Relaxed structures from a DFT study of Ag on W's site at the coherent twin boundary on (112) in W (Im-3m)

They can include metastable forms and reference structures, such as a clean host or a free molecule. Learned potentials proposed many of the starting structures, and made any amorphous part.

A guest at one site (AgW167), relaxed in r2SCAN with the slip held:
168
Lattice="0 -8.9631 0 8.2331 4.4815 0 0 0 36.4246" pbc="T T T"
W 0.911 -6.722 1.209
W 3.658 -6.722 1.21
W 0.912 -2.241 1.209
W 3.654 -2.241 1.209
W 6.402 -2.241 1.211
W 6.402 2.241 1.212
W 0.002 -4.481 2.505
W 2.747 -4.482 2.502
W 5.488 -4.48 2.502
W 0.002 -0.001 2.505
W 2.747 0 2.502
W 5.488 -0.002 2.502
W 1.838 -6.722 3.798
W 1.833 -2.241 3.8
W 4.578 -2.241 3.8
W 7.317 -2.241 3.789
W 4.576 2.241 3.809
W 7.319 2.241 3.798
W 0.923 -4.48 5.08
W 3.672 -4.485 5.084
W 6.415 -4.481 5.089
W 0.923 -0.002 5.08
W 3.672 0.004 5.084
W 6.415 0 5.089
W 0.007 -6.722 6.347
W 2.731 -6.722 6.397
W 2.744 -2.241 6.379
W 5.486 -2.241 6.39
W 5.502 2.241 6.394
W 8.231 2.241 6.386
W 4.582 -4.486 7.646
W 4.582 0.005 7.646
W 1.856 -4.465 7.654
W 7.339 -4.464 7.668
W 1.856 -0.017 7.654
W 7.339 -0.018 7.668
Ag 0.822 -6.722 9.022
W 3.7 -6.722 9.022
W 0.909 -2.241 9.022
W 3.652 -2.241 9.022
W 6.283 -2.241 9.022
W 6.411 2.241 9.022
W 1.856 -4.465 10.391
W 4.582 -4.486 10.399
W 7.339 -4.464 10.376
W 1.856 -0.017 10.391
W 4.582 0.005 10.399
W 7.339 -0.018 10.376
W 2.731 -6.722 11.648
W 0.007 -6.722 11.697
W 2.744 -2.241 11.666
W 5.486 -2.241 11.655
W 5.502 2.241 11.65
W 8.231 2.241 11.659
W 0.923 -4.48 12.965
W 3.672 -4.485 12.961
W 6.415 -4.481 12.956
W 0.923 -0.002 12.965
W 3.672 0.004 12.961
W 6.415 0 12.956
W 1.838 -6.722 14.247
W 1.833 -2.241 14.244
W 4.578 -2.241 14.245
W 4.576 2.241 14.235
W 7.319 2.241 14.247
W 7.317 -2.241 14.256
W 0.002 -4.481 15.54
W 2.747 -4.482 15.543
W 5.488 -4.48 15.542
W 0.002 -0.001 15.54
W 2.747 0 15.543
W 5.488 -0.002 15.542
W 0.911 -6.722 16.836
W 3.658 -6.722 16.835
W 0.912 -2.241 16.835
W 3.654 -2.241 16.835
W 6.402 -2.241 16.834
W 6.402 2.241 16.833
W 1.825 -4.482 18.129
W 4.571 -4.481 18.129
W 7.314 -4.483 18.132
W 1.825 0.001 18.129
W 4.571 -0.001 18.129
W 7.314 0.001 18.132
W 2.739 -6.722 19.424
W 2.738 -2.241 19.424
W 5.482 -2.241 19.424
W 8.228 -2.241 19.424
W 5.483 2.241 19.425
W 8.228 2.241 19.424
W 0.908 -4.482 20.72
W 3.652 -4.482 20.72
W 6.397 -4.482 20.719
W 0.908 0 20.72
W 3.652 0 20.72
W 6.397 0.001 20.719
W 1.82 -6.722 22.016
W 1.821 -2.241 22.016
W 4.566 -2.241 22.015
W 7.31 -2.241 22.016
W 4.565 2.241 22.015
W 7.309 2.241 22.015
W 2.734 -4.482 23.302
W 5.478 -4.481 23.302
W 8.222 -4.481 23.302
W 2.734 0 23.302
W 5.478 0 23.302
W 8.222 0 23.302
W 0.919 -6.722 24.601
W 3.663 -6.722 24.602
W 0.919 -2.241 24.601
W 3.663 -2.241 24.602
W 6.408 -2.241 24.602
W 6.408 2.241 24.602
W 1.83 -4.481 25.865
W 4.575 -4.482 25.864
W 7.319 -4.481 25.865
W 1.83 0 25.865
W 4.575 0 25.864
W 7.319 0 25.865
W 0.029 -6.722 27.235
W 2.775 -6.722 27.235
W 0.03 -2.241 27.235
W 2.775 -2.241 27.235
W 5.519 -2.241 27.235
W 5.518 2.241 27.235
W 1.83 -4.481 28.604
W 4.575 -4.482 28.605
W 7.319 -4.481 28.605
W 1.83 0 28.604
W 4.575 0 28.605
W 7.319 0 28.605
W 0.919 -6.722 29.868
W 3.663 -6.722 29.868
W 0.919 -2.241 29.868
W 3.663 -2.241 29.867
W 6.408 -2.241 29.868
W 6.408 2.241 29.868
W 2.734 -4.482 31.168
W 5.478 -4.481 31.167
W 8.222 -4.481 31.167
W 2.734 0 31.168
W 5.478 0 31.167
W 8.222 0 31.167
W 1.82 -6.722 32.454
W 1.821 -2.241 32.454
W 4.566 -2.241 32.454
W 7.31 -2.241 32.453
W 4.565 2.241 32.454
W 7.309 2.241 32.454
W 0.908 -4.482 33.75
W 3.652 -4.482 33.75
W 6.397 -4.482 33.75
W 0.908 0 33.75
W 3.652 0 33.75
W 6.397 0.001 33.75
W 2.739 -6.722 35.045
W 2.738 -2.241 35.045
W 5.482 -2.241 35.045
W 8.228 -2.241 35.045
W 5.483 2.241 35.044
W 8.228 2.241 35.045
W 1.825 -4.482 36.34
W 4.571 -4.481 36.34
W 7.314 -4.483 36.338
W 1.825 0.001 36.34
W 4.571 -0.001 36.34
W 7.314 0.001 36.338

A guest at one site (AgW167), relaxed in r2SCAN with the slip held:
168
Lattice="0 -8.9631 0 8.2331 4.4815 0 0 0 36.4246" pbc="T T T"
W 0.914 -6.721 1.211
W 3.659 -6.723 1.211
W 0.914 -2.242 1.211
W 3.659 -2.24 1.211
W 6.403 -2.243 1.21
W 6.403 2.243 1.21
W -0.001 -4.482 2.504
W 2.747 -4.482 2.507
W 5.493 -4.482 2.504
W 0.002 0 2.501
W 2.75 0 2.5
W 5.485 0 2.515
W 1.838 -6.72 3.798
W 1.838 -2.243 3.798
W 4.588 -2.235 3.8
W 7.324 -2.236 3.799
W 4.588 2.235 3.8
W 7.324 2.236 3.799
W 0.912 0 5.046
W 0.924 -4.482 5.088
W 3.682 -4.482 5.075
W 6.413 -4.482 5.092
W 3.649 0 5.116
W 6.433 0 5.097
W 0.02 -6.752 6.405
W 2.768 -6.695 6.378
W 2.768 -2.268 6.378
W 0.02 -2.211 6.405
W 5.501 -2.237 6.382
W 5.501 2.237 6.382
W 1.848 -4.482 7.634
W 4.648 0 7.649
W 4.591 -4.482 7.665
W 7.287 -4.482 7.663
Ag 1.863 0 7.66
W 7.352 0 7.664
W 3.651 -6.737 8.996
W 3.651 -2.226 8.996
W 6.392 -2.24 9.035
W 6.392 2.24 9.035
W 0.874 -6.696 9.053
W 0.874 -2.267 9.053
W 1.828 -4.482 10.385
W 4.565 -4.482 10.387
W 7.324 -4.482 10.403
W 1.83 0 10.374
W 4.578 0 10.393
W 7.31 0 10.403
W 2.74 -6.728 11.66
W 2.74 -2.235 11.66
W 5.481 -2.242 11.661
W 8.229 -2.238 11.654
W 5.481 2.242 11.661
W 8.229 2.238 11.654
W 0.922 -4.482 12.956
W 3.66 -4.482 12.953
W 6.406 -4.482 12.958
W 0.917 0 12.951
W 3.662 0 12.951
W 6.408 0 12.961
W 1.833 -6.722 14.242
W 1.833 -2.241 14.242
W 4.577 -2.241 14.245
W 7.322 -2.241 14.244
W 4.577 2.241 14.245
W 7.322 2.241 14.244
W 0.002 -4.482 15.54
W 2.745 -4.482 15.537
W 5.489 -4.482 15.539
W 0.002 0 15.539
W 2.744 0 15.538
W 5.489 0 15.539
W 0.915 -6.722 16.834
W 3.659 -6.723 16.834
W 0.915 -2.241 16.834
W 3.659 -2.24 16.834
W 6.404 -2.241 16.834
W 6.404 2.241 16.834
W 1.83 -4.482 18.129
W 4.574 -4.482 18.127
W 7.318 -4.482 18.127
W 1.83 0 18.128
W 4.574 0 18.128
W 7.318 0 18.128
W 0 -6.723 19.423
W 2.745 -6.723 19.423
W 0 -2.241 19.423
W 2.745 -2.24 19.423
W 5.489 -2.241 19.424
W 5.489 2.241 19.424
W 0.914 -4.482 20.718
W 3.658 -4.482 20.719
W 6.402 -4.482 20.718
W 0.914 0 20.718
W 3.658 0 20.718
W 6.403 0 20.718
W 1.826 -6.722 22.014
W 1.826 -2.241 22.014
W 4.571 -2.241 22.014
W 7.315 -2.24 22.015
W 4.571 2.241 22.014
W 7.315 2.24 22.015
W 2.738 -4.482 23.301
W 5.483 -4.482 23.301
W 8.228 -4.482 23.301
W 2.738 0 23.301
W 5.483 0 23.301
W 8.227 0 23.301
W 0.922 -6.722 24.601
W 3.666 -6.723 24.601
W 0.922 -2.241 24.601
W 3.666 -2.24 24.601
W 6.41 -2.24 24.601
W 6.41 2.24 24.601
W 1.833 -4.482 25.866
W 4.577 -4.482 25.864
W 7.32 -4.482 25.864
W 1.831 0 25.865
W 4.576 0 25.865
W 7.32 0 25.865
W 0.02 -6.723 27.235
W 2.764 -6.722 27.234
W 0.02 -2.24 27.235
W 2.764 -2.241 27.234
W 5.509 -2.24 27.235
W 5.509 2.24 27.235
W 1.82 -4.482 28.606
W 4.565 -4.482 28.604
W 7.31 -4.482 28.604
W 1.821 0 28.605
W 4.564 0 28.605
W 7.309 0 28.606
W 0.912 -6.722 29.868
W 3.656 -6.722 29.868
W 0.912 -2.241 29.868
W 3.656 -2.241 29.868
W 6.4 -2.24 29.868
W 6.4 2.24 29.868
W 2.728 -4.482 31.167
W 5.473 -4.482 31.167
W 8.216 -4.482 31.168
W 2.728 0 31.168
W 5.472 0 31.168
W 8.216 0 31.168
W 1.817 -6.722 32.454
W 1.817 -2.241 32.454
W 4.561 -2.241 32.455
W 7.306 -2.24 32.455
W 4.561 2.241 32.455
W 7.306 2.24 32.455
W 0.905 -4.482 33.751
W 3.649 -4.482 33.75
W 6.394 -4.482 33.752
W 0.906 0 33.752
W 3.649 0 33.751
W 6.393 0 33.75
W 2.737 -6.723 35.046
W 2.737 -2.24 35.046
W 5.482 -2.241 35.046
W 8.226 -2.239 35.044
W 5.482 2.241 35.046
W 8.226 2.239 35.044
W 1.826 -4.482 36.34
W 4.567 -4.482 36.341
W 7.314 -4.482 36.34
W 1.825 0 36.342
W 4.572 0 36.341
W 7.312 0 36.342

A guest at one site (AgW167), relaxed in r2SCAN with the slip held:
168
Lattice="0 -8.9631 0 8.2331 4.4815 0 0 0 36.4246" pbc="T T T"
W 0.92 -6.722 1.204
W 3.656 -6.722 1.215
W 0.917 -2.241 1.209
W 3.663 -2.241 1.208
W 6.404 -2.241 1.206
W 6.404 2.241 1.208
W 0.005 -4.479 2.499
W 2.754 -4.486 2.499
W 5.49 -4.485 2.5
W 0.005 -0.002 2.499
W 2.754 0.004 2.499
W 5.49 0.003 2.5
W 1.822 -6.722 3.816
W 1.842 -2.241 3.789
W 4.576 -2.241 3.803
W 7.312 -2.241 3.763
W 4.596 2.241 3.806
W 7.317 2.241 3.796
W 3.67 -4.486 5.081
W 6.428 -4.46 5.102
W 0.936 -4.445 5.067
W 0.936 -0.037 5.067
W 3.67 0.004 5.081
W 6.428 -0.021 5.102
Ag 0.021 -6.722 6.4
W 2.789 -6.722 6.376
W 2.731 -2.241 6.398
W 5.444 -2.241 6.39
W 5.494 2.241 6.391
W 8.222 2.241 6.385
W 1.806 -4.504 7.629
W 1.806 0.023 7.629
W 4.573 -4.479 7.657
W 7.296 -4.507 7.687
W 4.573 -0.002 7.657
W 7.296 0.026 7.687
W 3.653 -6.722 9.024
W 0.902 -2.241 9.023
W 3.63 -2.241 9.019
W 6.379 -2.241 9.022
W 6.381 2.241 9.038
W 0.922 -6.722 9.054
W 1.84 -4.487 10.384
W 4.579 -4.483 10.397
W 7.326 -4.485 10.401
W 1.84 0.006 10.384
W 4.579 0.001 10.397
W 7.326 0.004 10.401
W 2.745 -6.722 11.665
W 0.003 -2.241 11.656
W 2.742 -2.241 11.66
W 5.49 -2.241 11.656
W 8.23 -2.241 11.656
W 5.487 2.241 11.667
W 0.926 -4.482 12.958
W 3.669 -4.479 12.956
W 6.415 -4.481 12.959
W 0.926 0 12.958
W 3.669 -0.002 12.956
W 6.415 0 12.959
W 1.836 -6.722 14.243
W 1.836 -2.241 14.244
W 4.58 -2.241 14.244
W 7.325 -2.241 14.246
W 4.58 2.241 14.248
W 7.326 2.241 14.246
W 0.004 -4.482 15.541
W 2.748 -4.48 15.541
W 5.491 -4.481 15.54
W 0.004 0 15.541
W 2.748 -0.001 15.541
W 5.491 0 15.54
W 0.916 -6.722 16.835
W 3.66 -6.722 16.835
W 0.916 -2.241 16.835
W 3.66 -2.241 16.835
W 6.404 -2.241 16.835
W 6.405 2.241 16.836
W 1.829 -4.482 18.13
W 4.574 -4.482 18.13
W 7.317 -4.481 18.129
W 1.829 0 18.13
W 4.574 0 18.13
W 7.317 0 18.129
W 2.742 -6.722 19.424
W 2.742 -2.241 19.424
W 5.486 -2.241 19.425
W 8.231 -2.241 19.425
W 5.486 2.241 19.425
W 8.231 2.241 19.425
W 0.91 -4.481 20.719
W 3.655 -4.482 20.719
W 6.399 -4.481 20.719
W 0.91 0 20.719
W 3.655 0 20.719
W 6.399 0 20.719
W 1.822 -6.722 22.015
W 1.822 -2.241 22.015
W 4.567 -2.241 22.014
W 7.311 -2.241 22.015
W 4.567 2.241 22.015
W 7.311 2.241 22.015
W 2.734 -4.481 23.301
W 5.478 -4.481 23.301
W 8.222 -4.482 23.301
W 2.734 0 23.301
W 5.478 0 23.301
W 8.222 0 23.301
W 0.916 -6.722 24.601
W 3.66 -6.722 24.601
W 0.916 -2.241 24.601
W 3.66 -2.241 24.601
W 6.404 -2.241 24.601
W 6.405 2.241 24.601
W 1.824 -4.481 25.865
W 4.569 -4.482 25.865
W 7.313 -4.481 25.865
W 1.824 0 25.865
W 4.569 0 25.865
W 7.313 0 25.865
W 0.014 -6.722 27.234
W 2.758 -6.722 27.234
W 0.015 -2.241 27.235
W 2.759 -2.241 27.234
W 5.504 -2.241 27.235
W 5.503 2.241 27.235
W 1.825 -4.482 28.604
W 4.57 -4.482 28.603
W 7.314 -4.482 28.604
W 1.825 0 28.604
W 4.57 0 28.603
W 7.314 0 28.604
W 0.917 -6.722 29.867
W 3.661 -6.722 29.868
W 0.917 -2.241 29.867
W 3.661 -2.241 29.868
W 6.405 -2.241 29.867
W 6.405 2.241 29.868
W 2.735 -4.482 31.167
W 5.48 -4.482 31.167
W 8.224 -4.482 31.166
W 2.735 0 31.167
W 5.48 0.001 31.167
W 8.224 0 31.166
W 1.824 -6.722 32.454
W 1.823 -2.241 32.454
W 4.569 -2.241 32.455
W 7.314 -2.241 32.454
W 4.568 2.241 32.453
W 7.313 2.241 32.454
W 0.914 -4.482 33.75
W 3.658 -4.481 33.75
W 6.402 -4.483 33.748
W 0.914 0 33.75
W 3.658 -0.001 33.75
W 6.402 0.002 33.748
W 2.747 -6.722 35.045
W 0.001 -2.241 35.044
W 2.743 -2.241 35.045
W 5.49 -2.241 35.044
W 8.232 -2.241 35.045
W 5.489 2.241 35.046
W 1.833 -4.482 36.338
W 4.577 -4.479 36.337
W 7.321 -4.482 36.339
W 1.833 0 36.338
W 4.577 -0.003 36.337
W 7.321 0.001 36.339

A guest at one site (AgW167), relaxed in r2SCAN with the slip held:
168
Lattice="0 -8.9631 0 8.2331 4.4815 0 0 0 36.4246" pbc="T T T"
Ag 0.917 -6.722 1.212
W 3.706 -6.722 1.209
W 0.917 -2.241 1.212
W 3.662 -2.241 1.218
W 6.363 -2.241 1.213
W 6.404 2.241 1.204
W 2.732 -4.503 2.495
W 5.494 -4.48 2.511
W 2.732 0.022 2.495
W 5.494 -0.001 2.511
W 8.221 0.038 2.525
W 8.221 4.444 2.525
W 1.85 -6.722 3.844
W 1.844 -2.241 3.808
W 4.566 -2.241 3.798
W 7.343 -2.241 3.781
W 4.584 2.241 3.807
W 7.32 2.241 3.812
W 0.924 -4.48 5.094
W 3.672 -4.477 5.094
W 6.408 -4.477 5.096
W 0.924 -0.002 5.094
W 3.672 -0.005 5.094
W 6.408 -0.005 5.096
W 2.742 -6.722 6.401
W 2.744 -2.241 6.39
W 5.495 -2.241 6.381
W 8.227 -2.241 6.396
W 5.485 2.241 6.389
W 8.231 2.241 6.389
W 1.833 -4.479 7.652
W 4.574 -4.483 7.656
W 7.32 -4.482 7.657
W 1.833 -0.003 7.652
W 4.574 0.001 7.656
W 7.32 0.001 7.657
W 0.9 -6.722 9.026
W 3.644 -6.722 9.018
W 0.904 -2.241 9.026
W 3.646 -2.241 9.024
W 6.389 -2.241 9.023
W 6.392 2.241 9.023
W 1.837 -4.481 10.394
W 4.583 -4.481 10.394
W 7.325 -4.48 10.395
W 1.837 0 10.394
W 4.583 -0.001 10.394
W 7.325 -0.001 10.395
W 0 -6.722 11.659
W 2.744 -6.722 11.656
W 2.744 -2.241 11.657
W 5.488 -2.241 11.657
W 5.488 2.241 11.656
W 8.232 2.241 11.657
W 0.926 -4.482 12.957
W 3.67 -4.482 12.957
W 6.415 -4.482 12.958
W 0.926 0 12.957
W 3.67 0 12.957
W 6.415 0 12.958
W 1.836 -6.722 14.244
W 1.836 -2.241 14.244
W 4.581 -2.241 14.244
W 7.325 -2.241 14.244
W 4.58 2.241 14.244
W 7.325 2.241 14.243
W 0.003 -4.482 15.54
W 2.748 -4.482 15.539
W 5.492 -4.482 15.54
W 0.003 0 15.54
W 2.748 0 15.539
W 5.492 0 15.54
W 0.916 -6.722 16.834
W 3.66 -6.722 16.834
W 0.916 -2.241 16.834
W 3.66 -2.241 16.834
W 6.404 -2.241 16.834
W 6.404 2.241 16.834
W 1.829 -4.482 18.128
W 4.574 -4.482 18.128
W 7.318 -4.482 18.128
W 1.829 0 18.128
W 4.574 0 18.128
W 7.318 0 18.128
W 2.742 -6.722 19.423
W 2.743 -2.241 19.423
W 5.487 -2.241 19.423
W 8.231 -2.241 19.423
W 5.487 2.241 19.423
W 8.231 2.241 19.423
W 0.911 -4.481 20.718
W 3.655 -4.481 20.718
W 6.399 -4.482 20.718
W 0.911 0 20.718
W 3.655 0 20.718
W 6.399 0 20.718
W 1.823 -6.722 22.013
W 1.823 -2.241 22.013
W 4.567 -2.241 22.014
W 7.311 -2.241 22.014
W 4.567 2.241 22.013
W 7.311 2.241 22.013
W 2.733 -4.482 23.3
W 5.478 -4.482 23.299
W 8.223 -4.481 23.299
W 2.733 0 23.3
W 5.478 0 23.299
W 8.223 0 23.299
W 0.915 -6.722 24.6
W 3.66 -6.722 24.599
W 0.916 -2.241 24.599
W 3.66 -2.241 24.6
W 6.405 -2.241 24.599
W 6.405 2.241 24.599
W 1.824 -4.482 25.863
W 4.569 -4.482 25.862
W 7.312 -4.481 25.863
W 1.824 0.001 25.863
W 4.569 0 25.862
W 7.312 0 25.863
W 0.014 -6.722 27.236
W 2.758 -6.722 27.233
W 0.013 -2.241 27.233
W 2.757 -2.241 27.234
W 5.502 -2.241 27.234
W 5.501 2.241 27.232
W 1.824 -4.481 28.604
W 4.568 -4.481 28.603
W 7.313 -4.484 28.6
W 1.824 -0.001 28.604
W 4.568 0 28.603
W 7.313 0.002 28.6
W 0.915 -6.722 29.866
W 3.662 -6.722 29.867
W 0.916 -2.241 29.867
W 3.658 -2.241 29.867
W 6.404 -2.241 29.867
W 6.405 2.241 29.869
W 2.736 -4.482 31.166
W 5.48 -4.479 31.164
W 8.224 -4.482 31.167
W 2.736 0.001 31.166
W 5.48 -0.003 31.164
W 8.224 0.001 31.167
W 1.826 -6.722 32.449
W 7.311 -2.241 32.447
W 1.824 -2.241 32.455
W 4.569 -2.241 32.454
W 4.561 2.241 32.462
W 7.31 2.241 32.453
W 0.913 -4.479 33.746
W 3.661 -4.486 33.746
W 6.397 -4.486 33.747
W 0.913 -0.003 33.746
W 3.661 0.005 33.746
W 6.397 0.005 33.747
W 2.748 -2.241 35.037
W 5.483 -2.241 35.044
W 8.219 -2.241 35.004
W 8.225 2.241 35.042
W 2.724 -6.722 35.07
W 5.505 2.241 35.051
W 4.573 -4.483 36.335
W 1.846 -4.444 36.322
W 1.846 -0.037 36.322
W 4.573 0.001 36.335
W 7.337 -4.459 36.353
W 7.337 -0.023 36.353

A guest at one site (AgW167), relaxed in r2SCAN with the slip held:
168
Lattice="0 -8.9631 0 8.2331 4.4815 0 0 0 36.4246" pbc="T T T"
W 0.899 -6.684 1.23
W 3.643 -6.745 1.199
W 0.899 -2.279 1.23
W 3.643 -2.218 1.199
W 6.406 -2.242 1.216
W 6.406 2.242 1.216
W 2.754 -4.482 2.511
W 5.478 -4.482 2.501
W 0.022 0 2.483
W 2.758 0 2.549
W 5.496 0 2.508
W 8.232 0 2.516
W 1.836 -6.721 3.808
W 1.836 -2.242 3.808
W 4.583 -2.245 3.807
W 7.319 -2.245 3.808
W 4.583 2.245 3.807
W 7.319 2.245 3.808
W 0.925 -4.482 5.089
W 3.672 -4.482 5.092
W 6.42 -4.482 5.083
W 0.92 0 5.095
W 3.674 0 5.097
W 6.412 0 5.09
W 2.741 -6.722 6.389
W 2.741 -2.241 6.389
W 5.487 -2.238 6.394
W 8.23 -2.241 6.391
W 5.487 2.238 6.394
W 8.23 2.241 6.391
W 1.836 -4.482 7.654
W 4.578 -4.482 7.652
W 7.321 -4.482 7.653
W 1.834 0 7.651
W 4.578 0 7.655
W 7.328 0 7.654
W 0.903 -6.723 9.024
W 3.647 -6.721 9.026
W 0.903 -2.24 9.024
W 3.647 -2.242 9.026
W 6.391 -2.24 9.023
W 6.391 2.24 9.023
W 1.837 -4.482 10.395
W 4.583 -4.482 10.394
W 7.327 -4.482 10.394
W 1.839 0 10.393
W 4.583 0 10.395
W 7.326 0 10.393
W 0.001 -6.723 11.657
W 2.745 -6.722 11.657
W 0.001 -2.241 11.657
W 2.745 -2.241 11.657
W 5.49 -2.242 11.658
W 5.49 2.242 11.658
W 0.927 -4.482 12.958
W 3.671 -4.482 12.957
W 6.416 -4.482 12.957
W 0.927 0 12.957
W 3.671 0 12.957
W 6.416 0 12.958
W 1.837 -6.722 14.244
W 1.837 -2.241 14.244
W 4.582 -2.241 14.244
W 7.326 -2.241 14.244
W 4.582 2.241 14.244
W 7.326 2.241 14.244
W 0.005 -4.482 15.539
W 2.749 -4.482 15.54
W 5.493 -4.482 15.539
W 0.005 0 15.539
W 2.749 0 15.539
W 5.493 0 15.539
W 0.916 -6.722 16.834
W 3.661 -6.722 16.834
W 0.916 -2.241 16.834
W 3.661 -2.241 16.834
W 6.405 -2.241 16.834
W 6.405 2.241 16.834
W 1.83 -4.482 18.128
W 4.574 -4.482 18.128
W 7.318 -4.482 18.129
W 1.83 0 18.128
W 4.574 0 18.128
W 7.318 0 18.129
W 2.743 -6.722 19.423
W 2.743 -2.241 19.423
W 5.487 -2.241 19.423
W 8.231 -2.241 19.423
W 5.487 2.241 19.423
W 8.231 2.241 19.423
W 0.91 -4.482 20.717
W 3.654 -4.482 20.718
W 6.399 -4.482 20.718
W 0.91 0 20.718
W 3.654 0 20.718
W 6.399 0 20.717
W 1.822 -6.722 22.013
W 1.822 -2.241 22.013
W 4.566 -2.241 22.013
W 7.311 -2.241 22.013
W 4.566 2.241 22.013
W 7.311 2.241 22.013
W 2.732 -4.482 23.299
W 5.476 -4.482 23.299
W 8.221 -4.482 23.3
W 2.732 0 23.3
W 5.476 0 23.3
W 8.221 0 23.3
W 0.914 -6.722 24.6
W 3.658 -6.723 24.6
W 0.914 -2.241 24.6
W 3.658 -2.241 24.6
W 6.403 -2.24 24.599
W 6.403 2.24 24.599
W 1.822 -4.482 25.862
W 4.566 -4.482 25.864
W 7.31 -4.482 25.862
W 1.821 0 25.864
W 4.566 0 25.863
W 7.309 0 25.863
W 0.012 -6.721 27.231
W 2.756 -6.723 27.233
W 0.012 -2.242 27.231
W 2.756 -2.24 27.233
W 5.502 -2.242 27.234
W 5.502 2.242 27.234
W 1.823 -4.482 28.603
W 4.565 -4.482 28.603
W 7.315 -4.482 28.601
W 1.825 0 28.606
W 4.572 0 28.604
W 7.314 0 28.605
W 0.918 -6.722 29.868
W 3.663 -6.722 29.866
W 0.918 -2.241 29.868
W 3.663 -2.241 29.866
W 6.406 -2.243 29.863
W 6.406 2.243 29.863
W 2.734 -4.482 31.168
W 5.48 -4.482 31.167
W 8.219 -4.482 31.16
W 2.739 0 31.162
W 5.472 0 31.174
W 8.221 0 31.165
W 1.823 -6.721 32.449
W 1.823 -2.242 32.449
W 4.573 -2.237 32.449
W 4.573 2.237 32.449
W 7.309 -2.237 32.45
W 7.309 2.237 32.45
W 0.905 -4.482 33.746
W 3.66 -4.482 33.741
W 6.396 -4.482 33.749
W 0.902 0 33.708
W 3.638 0 33.774
W 6.415 0 33.756
W 2.76 -6.684 35.027
W 2.76 -2.279 35.027
W 5.486 -2.24 35.041
W 5.486 2.24 35.041
W 0.017 -6.745 35.058
W 0.017 -2.218 35.058
W 1.83 -4.482 36.341
W 4.574 -4.482 36.347
W 7.274 -4.482 36.342
Ag 1.83 0 36.341
W 4.618 0 36.339
W 7.318 0 36.334
